Relaxed structures: P-3m1 ZrSe2(0001) on R-3m Sb2Te3(0001)

4 cells of ZrSe2(0001) on 3 of Sb2Te3(0001), with [2-1-10] along [10-10]; the film is strained by −2.3% and −2.3% in the plane and +2.9% along its normal. The learned potential PET-MAD placed the film on the substrate, for up to three pairs of terminations. DFT then relaxed up to 6 Å on each side of the interface, with the rest of the substrate held and the rest of the film rigid, and the same atoms of each slab alone.

The strained slab of P-3m1 ZrSe2(0001) alone (32 Se and 16 Zr atoms), relaxed in r2SCAN+rVV10:
48
Lattice="0 7.4168 0 -6.4231 -3.7084 0 0 0 35.84" pbc="T T F"
Se -4.434 -2.236 6.92
Se -1.223 -0.385 6.921
Se -4.433 1.468 6.92
Se -1.223 3.324 6.923
Zr -5.503 -0.392 8.526
Zr -2.291 1.463 8.526
Zr -5.5 3.317 8.52
Zr -2.289 5.172 8.526
Se -3.365 -0.383 10.123
Se -0.151 1.469 10.122
Se -3.365 3.325 10.122
Se -0.151 5.181 10.121
Se -4.427 -2.245 13.118
Se -1.215 -0.391 13.118
Se -4.427 1.463 13.118
Se -1.215 3.317 13.118
Zr -5.499 -0.391 14.727
Zr -2.287 1.463 14.727
Zr -5.499 3.318 14.727
Zr -2.287 5.172 14.727
Se -3.36 -0.391 16.337
Se -0.148 1.463 16.337
Se -3.36 3.317 16.337
Se -0.148 5.172 16.337
Se -4.427 -2.245 19.489
Se -1.215 -0.391 19.489
Se -4.427 1.463 19.489
Se -1.215 3.317 19.489
Zr -5.499 -0.391 21.098
Zr -2.287 1.463 21.098
Zr -5.499 3.318 21.098
Zr -2.287 5.172 21.098
Se -3.36 -0.391 22.708
Se -0.148 1.463 22.708
Se -3.36 3.317 22.708
Se -0.148 5.172 22.708
Se -4.431 -2.229 25.719
Se -1.22 -0.374 25.719
Se -4.431 1.48 25.719
Se -1.22 3.334 25.719
Zr -5.507 -0.384 27.316
Zr -2.296 1.47 27.316
Zr -5.507 3.324 27.316
Zr -2.296 5.178 27.316
Se -3.363 -0.377 28.92
Se -0.151 1.477 28.92
Se -3.363 3.331 28.92
Se -0.151 5.186 28.92
